Relaxed structures from a DFT study of W(NtBu)2(NMe2)2 adsorbed on hydroxylated anatase TiO2(001), with 4.7 terminal OH per nm²

They can include metastable forms and reference structures, such as a clean host or a free molecule. Learned potentials proposed many of the starting structures, and made any amorphous part.

A slab (C12H54N4O156Ti72W), relaxed in r2SCAN+rVV10 with the first 126 atoms held:
299
Lattice="16.0162 0 0 0 16.0162 0 0 0 36" pbc="T T F"
H 9.958 5.551 5
H 1.95 13.559 5
H 14.754 0.463 5.51
H 6.746 8.471 5.51
H 10.25 1.409 5.616
H 2.242 9.417 5.616
O 10.219 4.954 5.709
H 6.497 6.484 5.725
O 2.211 12.962 5.709
H 14.505 14.492 5.725
H 12.298 1.502 5.768
O 13.131 2.053 5.821
H 9.249 3.735 5.76
O 5.84 5.739 5.788
O 7.384 7.803 5.818
H 4.29 9.51 5.768
O 5.123 10.061 5.821
H 1.241 11.743 5.76
O 13.848 13.747 5.788
O 15.392 15.811 5.818
O 10.915 0.749 5.883
O 8.667 2.93 5.881
O 2.907 8.757 5.883
O 0.658 10.938 5.881
O 6.492 1.167 6.598
O 1.571 1.506 6.622
O 3.839 3.863 6.621
O 14.852 4.218 6.598
O 1.2 6.479 6.627
O 14.5 9.176 6.598
O 9.579 9.515 6.622
O 11.848 11.871 6.621
O 6.844 12.226 6.598
O 9.208 14.487 6.627
O 12.167 6.858 6.658
O 4.159 14.866 6.658
Ti 13.693 2.987 7.22
Ti 5.073 5.052 7.205
Ti 11.011 5.653 7.233
Ti 5.685 10.995 7.22
Ti 13.081 13.06 7.205
Ti 3.003 13.661 7.233
Ti 0.365 0.361 7.269
Ti 7.715 2.343 7.252
Ti 2.356 7.69 7.28
Ti 8.373 8.369 7.269
Ti 15.723 10.351 7.252
Ti 10.364 15.698 7.28
Ti 5.368 0.027 7.417
Ti 2.706 2.705 7.414
Ti 0.011 5.345 7.405
Ti 13.376 8.035 7.417
Ti 10.714 10.713 7.414
Ti 8.019 13.353 7.405
O 12.133 4.129 7.643
O 9.47 6.822 7.65
O 4.125 12.137 7.643
O 1.462 14.83 7.65
O 6.531 3.824 7.693
O 3.888 6.589 7.657
O 14.539 11.832 7.693
O 11.896 14.597 7.657
O 9.057 1.023 7.778
O 4.028 1.355 7.785
O 14.994 1.624 7.752
O 1.326 3.99 7.78
O 14.694 6.686 7.775
O 1.049 9.031 7.778
O 12.036 9.363 7.785
O 6.986 9.632 7.752
O 9.335 11.998 7.78
O 6.686 14.694 7.775
O 0.06 0.046 9.237
O 10.711 0.019 9.233
O 8.052 2.701 9.218
O 13.377 2.707 9.204
O 5.367 5.364 9.187
O 10.733 5.395 9.197
O 2.703 8.027 9.233
O 8.069 8.054 9.237
O 0.044 10.709 9.218
O 5.369 10.715 9.204
O 2.725 13.403 9.197
O 13.375 13.373 9.187
O 5.392 0.047 9.333
O 2.711 2.708 9.337
O 0.035 5.372 9.328
O 13.4 8.055 9.333
O 10.719 10.716 9.337
O 8.043 13.38 9.328
Ti 6.707 4.029 9.633
Ti 12.032 4.013 9.639
Ti 4.057 6.707 9.639
Ti 9.362 6.693 9.65
Ti 4.024 12.021 9.639
Ti 14.715 12.037 9.633
Ti 1.354 14.701 9.65
Ti 12.065 14.715 9.639
Ti 4.034 1.363 9.728
Ti 9.363 1.35 9.663
Ti 14.718 1.375 9.658
Ti 1.37 4.038 9.727
Ti 14.708 6.693 9.728
Ti 1.355 9.358 9.663
Ti 6.71 9.383 9.658
Ti 12.042 9.371 9.728
Ti 9.378 12.046 9.727
Ti 6.7 14.701 9.728
O 2.705 0.021 10.096
O 8.034 0.018 10.125
O 13.389 0.027 10.058
O 0.03 2.708 10.119
O 5.373 2.7 10.103
O 10.705 2.7 10.059
O 2.707 5.369 10.093
O 8.041 5.367 10.06
O 13.372 5.361 10.093
O 0.026 8.026 10.125
O 5.381 8.035 10.058
O 10.713 8.029 10.096
O 2.697 10.708 10.059
O 8.038 10.716 10.119
O 13.381 10.708 10.103
O 0.033 13.375 10.06
O 5.364 13.369 10.093
O 10.715 13.377 10.093
O 12.052 4.02 11.602
O 9.362 6.7 11.636
O 4.045 12.026 11.605
O 1.347 14.707 11.64
O 14.71 1.347 11.659
O 4.038 1.36 11.688
O 9.373 1.379 11.694
O 1.365 4.028 11.669
O 6.712 4.039 11.681
O 4.059 6.696 11.671
O 14.711 6.69 11.697
O 1.371 9.382 11.695
O 6.699 9.363 11.658
O 12.052 9.366 11.688
O 9.368 12.041 11.665
O 14.728 12.037 11.678
O 6.699 14.703 11.699
O 12.058 14.709 11.673
Ti 2.687 0.012 12.029
Ti 0.019 2.68 12.039
Ti 13.372 5.354 12.03
Ti 10.701 8.022 12.029
Ti 8.029 10.694 12.04
Ti 5.364 13.362 12.03
Ti 13.383 0.001 12.119
Ti 8.055 0.059 12.126
Ti 5.385 2.71 12.127
Ti 10.731 2.7 12.076
Ti 2.711 5.366 12.093
Ti 8.031 5.351 12.095
Ti 5.357 8.027 12.104
Ti 0.054 8.059 12.122
Ti 2.713 10.719 12.083
Ti 13.403 10.716 12.124
Ti 0.008 13.372 12.109
Ti 10.715 13.382 12.09
O 1.372 1.367 12.428
O 14.702 4.016 12.434
O 12.034 6.686 12.421
O 9.391 9.387 12.43
O 6.698 12.027 12.438
O 4.026 14.694 12.419
O 12.048 1.356 12.529
O 4.053 4.047 12.544
O 9.391 4.06 12.504
O 1.374 6.705 12.527
O 6.741 6.729 12.549
O 4.047 9.362 12.535
O 1.385 12.067 12.516
O 12.064 12.059 12.536
O 9.376 14.721 12.528
O 6.708 1.36 12.579
O 14.719 9.361 12.571
O 14.724 14.707 12.562
O 2.679 0.003 13.971
O 0.023 2.681 13.993
O 11.012 3.019 13.963
O 2.394 5.069 13.988
O 13.33 5.317 13.98
O 10.699 8.023 13.974
O 8.04 10.696 13.997
O 3 11.008 13.97
O 10.383 13.065 13.973
O 5.319 13.323 13.98
O 13.477 0.134 14.097
O 5.185 2.537 14.074
O 8.168 5.466 14.092
O 15.943 7.88 14.104
O 5.469 8.124 14.101
O 13.213 10.558 14.074
O 0.143 13.451 14.11
O 7.94 15.905 14.117
Ti 1.356 1.349 14.347
Ti 12.043 6.696 14.344
Ti 9.395 9.384 14.346
Ti 4.031 14.699 14.34
Ti 14.69 4.007 14.353
Ti 6.686 12.018 14.358
Ti 12.336 1.678 14.495
Ti 3.692 3.706 14.51
Ti 9.713 4.361 14.465
Ti 1.029 6.353 14.48
Ti 7.004 7.013 14.506
Ti 4.33 9.687 14.513
Ti 11.729 11.745 14.492
Ti 1.692 12.356 14.478
Ti 9.04 14.366 14.476
Ti 6.389 1.058 14.561
Ti 14.402 9.06 14.55
Ti 14.996 14.992 14.594
O 0.183 0.169 15.121
O 15.832 5.196 15.128
O 10.845 5.57 15.147
O 13.203 7.836 15.13
O 8.206 8.17 15.092
O 10.554 10.51 15.146
O 7.818 13.217 15.128
O 2.838 13.562 15.137
O 5.19 15.844 15.128
O 2.517 2.48 15.152
O 13.563 2.83 15.158
O 5.563 10.833 15.16
O 12.335 12.768 15.808
H 10.824 0.275 15.932
O 11.327 1.141 15.864
O 9.164 3.304 15.871
O 4.264 4.636 15.91
O 2.083 6.906 15.892
O 3.348 9.141 15.895
O 1.189 11.281 15.889
O 10.127 14.901 15.87
O 7.058 1.808 16.003
H 7.814 2.453 16.037
H 5.064 5.229 16
O 6.295 6.207 16.023
H 2.823 8.29 15.962
O 15.114 9.769 15.986
H 15.877 10.406 16.036
H 13.145 13.332 15.993
H 9.826 2.622 16.099
H 2.754 6.245 16.144
H 1.868 10.615 16.116
H 10.831 14.255 16.071
O 14.354 14.343 16.133
H 2.785 0.283 16.698
H 6.907 5.912 16.706
H 14.751 14.388 17.122
H 15.053 12.084 17.163
H 1.855 14.852 17.153
H 13.756 0.569 17.279
C 2.325 15.756 17.534
H 2.196 2.427 17.63
H 13.281 2.226 17.654
H 13.506 12.325 17.986
C 13.427 1.229 18.082
C 14.551 12.051 18.128
N 1.349 0.585 18.198
H 3.142 15.473 18.213
H 12.457 0.864 18.442
C 1.891 1.895 18.538
H 14.583 11.02 18.486
H 1.218 12.471 18.477
N 15.306 14.347 18.582
H 1.141 2.502 19.05
C 15.232 12.979 19.13
N 14.405 1.275 19.158
H 2.77 1.809 19.19
W 15.831 15.97 19.23
C 0.638 12.481 19.402
H 13.947 3.223 19.791
H 0.618 11.466 19.805
H 1.136 13.135 20.121
C 14.027 2.209 20.201
H 13.401 13.356 20.22
C 14.411 12.992 20.422
H 13.05 1.945 20.628
H 14.337 11.982 20.83
N 0.313 15.844 20.902
H 14.767 2.213 20.998
H 2.925 0.394 21.087
H 14.87 13.642 21.165
H 2.69 14.661 21.219
C 2.571 15.612 21.741
H 1.264 1.984 22.142
C 1.1 15.839 22.109
H 0.748 13.745 22.566
H 3.19 15.595 22.64
C 0.936 1.179 22.802
C 0.617 14.72 23.037
H 15.908 1.348 23.067
H 15.577 14.85 23.276
H 1.534 1.214 23.715
H 1.189 14.732 23.967

A slab (C12H54N4O156Ti72W), relaxed in r2SCAN+rVV10 with the first 126 atoms held:
299
Lattice="16.0162 0 0 0 16.0162 0 0 0 36" pbc="T T F"
H 9.958 5.551 5
H 1.95 13.559 5
H 14.754 0.463 5.51
H 6.746 8.471 5.51
H 10.25 1.409 5.616
H 2.242 9.417 5.616
O 10.219 4.954 5.709
H 6.497 6.484 5.725
O 2.211 12.962 5.709
H 14.505 14.492 5.725
H 12.298 1.502 5.768
O 13.131 2.053 5.821
H 9.249 3.735 5.76
O 5.84 5.739 5.788
O 7.384 7.803 5.818
H 4.29 9.51 5.768
O 5.123 10.061 5.821
H 1.241 11.743 5.76
O 13.848 13.747 5.788
O 15.392 15.811 5.818
O 10.915 0.749 5.883
O 8.667 2.93 5.881
O 2.907 8.757 5.883
O 0.658 10.938 5.881
O 6.492 1.167 6.598
O 1.571 1.506 6.622
O 3.839 3.863 6.621
O 14.852 4.218 6.598
O 1.2 6.479 6.627
O 14.5 9.176 6.598
O 9.579 9.515 6.622
O 11.848 11.871 6.621
O 6.844 12.226 6.598
O 9.208 14.487 6.627
O 12.167 6.858 6.658
O 4.159 14.866 6.658
Ti 13.693 2.987 7.22
Ti 5.073 5.052 7.205
Ti 11.011 5.653 7.233
Ti 5.685 10.995 7.22
Ti 13.081 13.06 7.205
Ti 3.003 13.661 7.233
Ti 0.365 0.361 7.269
Ti 7.715 2.343 7.252
Ti 2.356 7.69 7.28
Ti 8.373 8.369 7.269
Ti 15.723 10.351 7.252
Ti 10.364 15.698 7.28
Ti 5.368 0.027 7.417
Ti 2.706 2.705 7.414
Ti 0.011 5.345 7.405
Ti 13.376 8.035 7.417
Ti 10.714 10.713 7.414
Ti 8.019 13.353 7.405
O 12.133 4.129 7.643
O 9.47 6.822 7.65
O 4.125 12.137 7.643
O 1.462 14.83 7.65
O 6.531 3.824 7.693
O 3.888 6.589 7.657
O 14.539 11.832 7.693
O 11.896 14.597 7.657
O 9.057 1.023 7.778
O 4.028 1.355 7.785
O 14.994 1.624 7.752
O 1.326 3.99 7.78
O 14.694 6.686 7.775
O 1.049 9.031 7.778
O 12.036 9.363 7.785
O 6.986 9.632 7.752
O 9.335 11.998 7.78
O 6.686 14.694 7.775
O 0.06 0.046 9.237
O 10.711 0.019 9.233
O 8.052 2.701 9.218
O 13.377 2.707 9.204
O 5.367 5.364 9.187
O 10.733 5.395 9.197
O 2.703 8.027 9.233
O 8.069 8.054 9.237
O 0.044 10.709 9.218
O 5.369 10.715 9.204
O 2.725 13.403 9.197
O 13.375 13.373 9.187
O 5.392 0.047 9.333
O 2.711 2.708 9.337
O 0.035 5.372 9.328
O 13.4 8.055 9.333
O 10.719 10.716 9.337
O 8.043 13.38 9.328
Ti 6.707 4.029 9.633
Ti 12.032 4.013 9.639
Ti 4.057 6.707 9.639
Ti 9.362 6.693 9.65
Ti 4.024 12.021 9.639
Ti 14.715 12.037 9.633
Ti 1.354 14.701 9.65
Ti 12.065 14.715 9.639
Ti 4.034 1.363 9.728
Ti 9.363 1.35 9.663
Ti 14.718 1.375 9.658
Ti 1.37 4.038 9.727
Ti 14.708 6.693 9.728
Ti 1.355 9.358 9.663
Ti 6.71 9.383 9.658
Ti 12.042 9.371 9.728
Ti 9.378 12.046 9.727
Ti 6.7 14.701 9.728
O 2.705 0.021 10.096
O 8.034 0.018 10.125
O 13.389 0.027 10.058
O 0.03 2.708 10.119
O 5.373 2.7 10.103
O 10.705 2.7 10.059
O 2.707 5.369 10.093
O 8.041 5.367 10.06
O 13.372 5.361 10.093
O 0.026 8.026 10.125
O 5.381 8.035 10.058
O 10.713 8.029 10.096
O 2.697 10.708 10.059
O 8.038 10.716 10.119
O 13.381 10.708 10.103
O 0.033 13.375 10.06
O 5.364 13.369 10.093
O 10.715 13.377 10.093
O 12.052 4.019 11.606
O 9.362 6.699 11.635
O 4.057 12.018 11.597
O 1.349 14.706 11.635
O 4.031 1.365 11.689
O 9.368 1.38 11.693
O 14.705 1.351 11.656
O 1.373 4.017 11.67
O 6.707 4.043 11.682
O 4.061 6.691 11.671
O 14.711 6.694 11.698
O 1.377 9.374 11.693
O 6.696 9.364 11.658
O 12.05 9.366 11.686
O 9.375 12.036 11.67
O 14.734 12.029 11.681
O 6.691 14.711 11.698
O 12.051 14.716 11.675
Ti 2.68 0.018 12.033
Ti 0.025 2.67 12.044
Ti 13.373 5.352 12.028
Ti 10.701 8.024 12.026
Ti 8.031 10.696 12.039
Ti 5.361 13.365 12.03
Ti 13.389 0.004 12.126
Ti 8.05 0.06 12.123
Ti 5.378 2.714 12.13
Ti 10.732 2.694 12.076
Ti 8.034 5.348 12.091
Ti 2.71 5.36 12.096
Ti 5.359 8.022 12.099
Ti 0.051 8.061 12.124
Ti 2.718 10.714 12.068
Ti 13.399 10.721 12.125
Ti 0.004 13.38 12.105
Ti 10.727 13.38 12.094
O 1.347 1.34 12.44
O 14.708 4.019 12.43
O 12.032 6.687 12.418
O 9.385 9.38 12.427
O 6.7 12.031 12.436
O 4.016 14.687 12.423
O 12.036 1.356 12.532
O 9.39 4.064 12.503
O 1.369 6.702 12.533
O 4.047 9.348 12.537
O 1.398 12.052 12.491
O 12.067 12.058 12.539
O 9.361 14.71 12.521
O 6.702 1.365 12.581
O 4.047 4.045 12.552
O 6.744 6.733 12.551
O 14.721 9.359 12.576
O 14.706 14.687 12.553
O 3.051 11.042 13.947
O 2.697 0.017 13.978
O 0.02 2.683 13.999
O 10.993 3.009 13.97
O 2.384 5.062 13.99
O 13.344 5.337 13.974
O 10.709 8.033 13.974
O 8.039 10.696 13.994
O 10.424 13.102 13.992
O 5.327 13.328 13.981
O 13.523 0.194 14.084
O 5.176 2.539 14.082
O 8.172 5.47 14.092
O 15.961 7.904 14.12
O 5.465 8.118 14.114
O 13.201 10.544 14.068
O 0.225 13.495 14.073
O 7.939 15.912 14.113
Ti 14.703 4.021 14.345
Ti 12.052 6.706 14.338
Ti 9.39 9.38 14.343
Ti 4.04 14.713 14.344
Ti 1.348 1.335 14.383
Ti 6.687 12.021 14.354
Ti 1.735 12.376 14.43
Ti 12.348 1.694 14.497
Ti 3.674 3.696 14.527
Ti 9.719 4.37 14.462
Ti 1.037 6.362 14.483
Ti 7.003 7.012 14.503
Ti 4.338 9.69 14.502
Ti 11.725 11.736 14.515
Ti 9.036 14.374 14.463
Ti 6.391 1.069 14.562
Ti 14.405 9.072 14.555
Ti 15.012 14.995 14.603
O 15.835 5.212 15.133
O 10.857 5.576 15.137
O 13.215 7.845 15.134
O 8.206 8.171 15.094
O 7.831 13.213 15.123
O 5.205 15.847 15.139
O 0.237 0.195 15.238
O 2.506 2.481 15.19
O 13.552 2.872 15.154
O 10.537 10.511 15.157
O 5.572 10.829 15.162
O 2.858 13.579 15.158
O 1.205 11.271 15.822
H 10.834 0.308 15.932
O 11.383 1.147 15.897
O 9.159 3.346 15.894
O 4.244 4.652 15.915
O 2.111 6.902 15.889
H 2.815 8.296 15.938
O 3.295 9.174 15.861
O 12.353 12.664 15.883
H 13.162 13.287 15.94
O 10.096 14.956 15.863
O 7.072 1.821 15.999
H 7.824 2.471 16.031
H 5.051 5.238 15.985
O 6.31 6.175 16.013
O 15.084 9.832 15.998
H 15.863 10.449 15.966
H 1.863 10.559 15.977
O 14.339 14.214 15.955
H 9.826 2.68 16.143
H 2.786 6.238 16.121
H 10.786 14.311 16.099
H 6.944 5.75 16.602
H 14.521 1.452 16.838
H 15.263 13.55 17.278
H 1.654 13.012 17.398
H 1.232 14.734 17.485
H 13.244 0.49 17.59
C 14.052 1.189 17.788
H 0.632 1.777 17.993
H 0.113 11.357 18.013
C 1.169 13.777 18.003
H 11.191 13.43 18.108
H 13.64 2.103 18.231
N 15.752 13.427 18.195
H 10.844 15.132 18.479
H 14.517 11.78 18.633
N 15.054 0.596 18.666
C 15.575 12.032 18.664
C 0.135 1.516 18.934
C 10.873 14.122 18.89
H 1.656 13.844 18.975
H 9.864 13.85 19.206
H 15.774 2.441 19.384
W 14.842 14.872 19.46
H 0.864 1.062 19.604
N 13.153 14.427 19.595
H 15.944 11.946 19.686
H 12.195 11.927 19.835
C 11.845 14.052 20.07
C 11.899 12.624 20.621
H 11.41 0.037 20.775
H 10.916 12.324 20.988
N 15.765 14.789 20.956
C 11.425 15.035 21.166
H 12.616 12.555 21.44
H 10.426 14.787 21.531
H 1.654 13.203 21.947
H 2.184 14.892 21.998
H 12.124 14.995 22.004
C 0.061 14.62 22.352
H 15.249 12.62 22.463
C 1.519 14.159 22.456
H 0.538 0.705 22.603
H 14.11 13.902 22.899
H 14.868 0.296 22.958
C 15.149 13.577 22.977
C 15.901 15.972 23.051
H 1.804 14.035 23.503
H 15.39 13.431 24.032
H 0.13 15.885 24.112

A slab (H24O156Ti72), relaxed in r2SCAN+rVV10 with the first 126 atoms held:
252
Lattice="16.0162 0 0 0 16.0162 0 0 0 29" pbc="T T F"
H 9.958 5.551 5
H 1.95 13.559 5
H 14.754 0.463 5.51
H 6.746 8.471 5.51
H 10.25 1.409 5.616
H 2.242 9.417 5.616
O 10.219 4.954 5.709
H 6.497 6.484 5.725
O 2.211 12.962 5.709
H 14.505 14.492 5.725
H 12.298 1.502 5.768
O 13.131 2.053 5.821
H 9.249 3.735 5.76
O 5.84 5.739 5.788
O 7.384 7.803 5.818
H 4.29 9.51 5.768
O 5.123 10.061 5.821
H 1.241 11.743 5.76
O 13.848 13.747 5.788
O 15.392 15.811 5.818
O 10.915 0.749 5.883
O 8.667 2.93 5.881
O 2.907 8.757 5.883
O 0.658 10.938 5.881
O 6.492 1.167 6.598
O 1.571 1.506 6.622
O 3.839 3.863 6.621
O 14.852 4.218 6.598
O 1.2 6.479 6.627
O 14.5 9.176 6.598
O 9.579 9.515 6.622
O 11.848 11.871 6.621
O 6.844 12.226 6.598
O 9.208 14.487 6.627
O 12.167 6.858 6.658
O 4.159 14.866 6.658
Ti 13.693 2.987 7.22
Ti 5.073 5.052 7.205
Ti 11.011 5.653 7.233
Ti 5.685 10.995 7.22
Ti 13.081 13.06 7.205
Ti 3.003 13.661 7.233
Ti 0.365 0.361 7.269
Ti 7.715 2.343 7.252
Ti 2.356 7.69 7.28
Ti 8.373 8.369 7.269
Ti 15.723 10.351 7.252
Ti 10.364 15.698 7.28
Ti 5.368 0.027 7.417
Ti 2.706 2.705 7.414
Ti 0.011 5.345 7.405
Ti 13.376 8.035 7.417
Ti 10.714 10.713 7.414
Ti 8.019 13.353 7.405
O 12.133 4.129 7.643
O 9.47 6.822 7.65
O 4.125 12.137 7.643
O 1.462 14.83 7.65
O 6.531 3.824 7.693
O 3.888 6.589 7.657
O 14.539 11.832 7.693
O 11.896 14.597 7.657
O 9.057 1.023 7.778
O 4.028 1.355 7.785
O 14.994 1.624 7.752
O 1.326 3.99 7.78
O 14.694 6.686 7.775
O 1.049 9.031 7.778
O 12.036 9.363 7.785
O 6.986 9.632 7.752
O 9.335 11.998 7.78
O 6.686 14.694 7.775
O 0.06 0.046 9.237
O 10.711 0.019 9.233
O 8.052 2.701 9.218
O 13.377 2.707 9.204
O 5.367 5.364 9.187
O 10.733 5.395 9.197
O 2.703 8.027 9.233
O 8.069 8.054 9.237
O 0.044 10.709 9.218
O 5.369 10.715 9.204
O 2.725 13.403 9.197
O 13.375 13.373 9.187
O 5.392 0.047 9.333
O 2.711 2.708 9.337
O 0.035 5.372 9.328
O 13.4 8.055 9.333
O 10.719 10.716 9.337
O 8.043 13.38 9.328
Ti 6.707 4.029 9.633
Ti 12.032 4.013 9.639
Ti 4.057 6.707 9.639
Ti 9.362 6.693 9.65
Ti 4.024 12.021 9.639
Ti 14.715 12.037 9.633
Ti 1.354 14.701 9.65
Ti 12.065 14.715 9.639
Ti 4.034 1.363 9.728
Ti 9.363 1.35 9.663
Ti 14.718 1.375 9.658
Ti 1.37 4.038 9.727
Ti 14.708 6.693 9.728
Ti 1.355 9.358 9.663
Ti 6.71 9.383 9.658
Ti 12.042 9.371 9.728
Ti 9.378 12.046 9.727
Ti 6.7 14.701 9.728
O 2.705 0.021 10.096
O 8.034 0.018 10.125
O 13.389 0.027 10.058
O 0.03 2.708 10.119
O 5.373 2.7 10.103
O 10.705 2.7 10.059
O 2.707 5.369 10.093
O 8.041 5.367 10.06
O 13.372 5.361 10.093
O 0.026 8.026 10.125
O 5.381 8.035 10.058
O 10.713 8.029 10.096
O 2.697 10.708 10.059
O 8.038 10.716 10.119
O 13.381 10.708 10.103
O 0.033 13.375 10.06
O 5.364 13.369 10.093
O 10.715 13.377 10.093
O 12.05 4.022 11.605
O 9.362 6.692 11.638
O 4.038 12.031 11.606
O 1.359 14.7 11.637
O 4.044 1.343 11.67
O 9.383 1.37 11.69
O 14.706 1.353 11.653
O 1.367 4.041 11.695
O 6.708 4.034 11.683
O 4.052 6.702 11.671
O 14.71 6.689 11.696
O 1.367 9.375 11.696
O 6.698 9.367 11.651
O 12.043 9.369 11.688
O 9.372 12.039 11.672
O 14.716 12.046 11.68
O 6.7 14.706 11.701
O 12.06 14.707 11.672
Ti 2.697 0.001 12.024
Ti 0.019 2.689 12.035
Ti 13.365 5.361 12.031
Ti 10.691 8.023 12.033
Ti 8.034 10.691 12.043
Ti 5.368 13.355 12.03
Ti 13.366 0.019 12.102
Ti 8.066 0.053 12.122
Ti 5.388 2.696 12.102
Ti 10.721 2.712 12.081
Ti 2.728 5.391 12.105
Ti 8.02 5.36 12.107
Ti 5.376 8.035 12.115
Ti 0.042 8.062 12.129
Ti 2.719 10.706 12.081
Ti 13.387 10.719 12.129
Ti 0.021 13.353 12.094
Ti 10.72 13.374 12.101
O 1.37 1.358 12.416
O 14.689 4.006 12.431
O 12.031 6.682 12.427
O 9.365 9.36 12.431
O 6.69 12.021 12.435
O 4.026 14.692 12.424
O 12.054 1.353 12.534
O 4.03 4.026 12.522
O 9.391 4.048 12.507
O 4.029 9.37 12.524
O 1.377 12.063 12.506
O 12.051 12.054 12.541
O 9.368 14.72 12.54
O 14.744 14.732 12.546
O 6.723 1.364 12.568
O 1.366 6.683 12.556
O 6.722 6.709 12.554
O 14.714 9.364 12.57
O 2.711 0.035 13.976
O 5.091 2.433 14.008
O 0.005 2.658 13.983
O 11.014 3.006 13.967
O 13.361 5.339 13.988
O 10.702 8.024 13.973
O 8.041 10.706 13.993
O 2.983 11.011 13.977
O 10.411 13.097 13.995
O 5.328 13.334 13.977
O 13.48 0.119 14.097
O 2.608 5.237 14.104
O 8.172 5.455 14.085
O 15.927 7.882 14.099
O 5.522 8.214 14.051
O 13.195 10.552 14.07
O 0.151 13.467 14.09
O 7.962 15.948 14.141
Ti 1.361 1.345 14.319
Ti 14.688 4.007 14.342
Ti 4.047 14.707 14.345
Ti 12.04 6.702 14.352
Ti 9.364 9.356 14.364
Ti 6.694 12.022 14.359
Ti 6.39 1.061 14.54
Ti 12.335 1.68 14.507
Ti 3.704 3.692 14.476
Ti 9.704 4.355 14.473
Ti 1.046 6.389 14.513
Ti 6.995 7.002 14.549
Ti 4.346 9.701 14.507
Ti 11.694 11.715 14.524
Ti 1.703 12.372 14.469
Ti 9.047 14.384 14.495
Ti 14.999 15.006 14.505
Ti 14.394 9.073 14.559
O 0.196 0.141 15.087
O 2.485 2.535 15.107
O 15.912 5.166 15.086
O 10.856 5.555 15.138
O 13.201 7.844 15.139
O 8.214 8.19 15.145
O 7.826 13.235 15.122
O 2.838 13.586 15.131
O 5.222 15.837 15.137
O 13.573 2.834 15.151
O 10.527 10.496 15.164
O 5.559 10.868 15.168
O 11.358 1.122 15.879
O 9.155 3.269 15.854
O 4.674 4.248 15.942
O 3.404 9.109 15.882
O 1.142 11.363 15.906
O 12.274 12.641 15.919
O 10.097 14.915 15.919
H 10.844 0.264 15.966
O 6.927 1.994 15.953
H 7.765 2.538 15.999
H 5.566 5.573 16.032
O 6.229 6.311 15.966
O 1.825 7.097 16.037
H 2.8 8.32 15.992
O 15.087 9.818 15.987
H 15.832 10.475 16.035
H 13.07 13.238 16.011
O 14.297 14.218 16.029
H 9.815 2.597 16.109
H 5.32 3.583 16.242
H 1.813 10.723 16.203
H 10.745 14.243 16.195
H 2.095 6.501 16.745
H 14.9 13.945 16.729

The free adsorbate (C12H30N4W), relaxed in r2SCAN+rVV10:
47
C12H30N4W
W 0.165 -0.197 -0.733
C -1.8 3.38 -0.432
C -1.702 2.095 0.4
C -3.1 1.509 0.624
C -1.042 2.399 1.748
N -0.914 1.141 -0.327
H -2.254 3.168 -1.402
H -0.806 3.797 -0.6
H -2.408 4.127 0.082
H -3.031 0.586 1.202
H -3.733 2.216 1.165
H -3.573 1.28 -0.332
H -0.033 2.787 1.596
H -0.973 1.489 2.346
H -1.621 3.139 2.306
C -0.052 -1.774 2.736
C 1.232 -1.465 1.959
C 2.001 -0.331 2.645
C 2.11 -2.72 1.886
N 0.894 -1.065 0.621
H -0.685 -0.887 2.783
H -0.612 -2.568 2.238
H 0.179 -2.095 3.754
H 2.906 -0.095 2.082
H 1.383 0.567 2.692
H 2.286 -0.616 3.66
H 1.573 -3.529 1.389
H 2.391 -3.053 2.887
H 3.02 -2.512 1.32
C -0.642 -2.934 -1.759
N -0.898 -1.506 -1.741
C -2.033 -1.154 -2.572
H -0.398 -3.279 -2.773
H 0.188 -3.181 -1.102
H -1.53 -3.491 -1.427
H -2.232 -0.085 -2.516
H -2.935 -1.693 -2.247
H -1.852 -1.418 -3.623
C 1.512 1.742 -2.626
N 1.632 0.553 -1.804
C 2.963 -0.017 -1.874
H 0.517 2.174 -2.531
H 1.691 1.511 -3.685
H 2.25 2.499 -2.325
H 3.044 -0.883 -1.219
H 3.719 0.721 -1.571
H 3.205 -0.333 -2.898
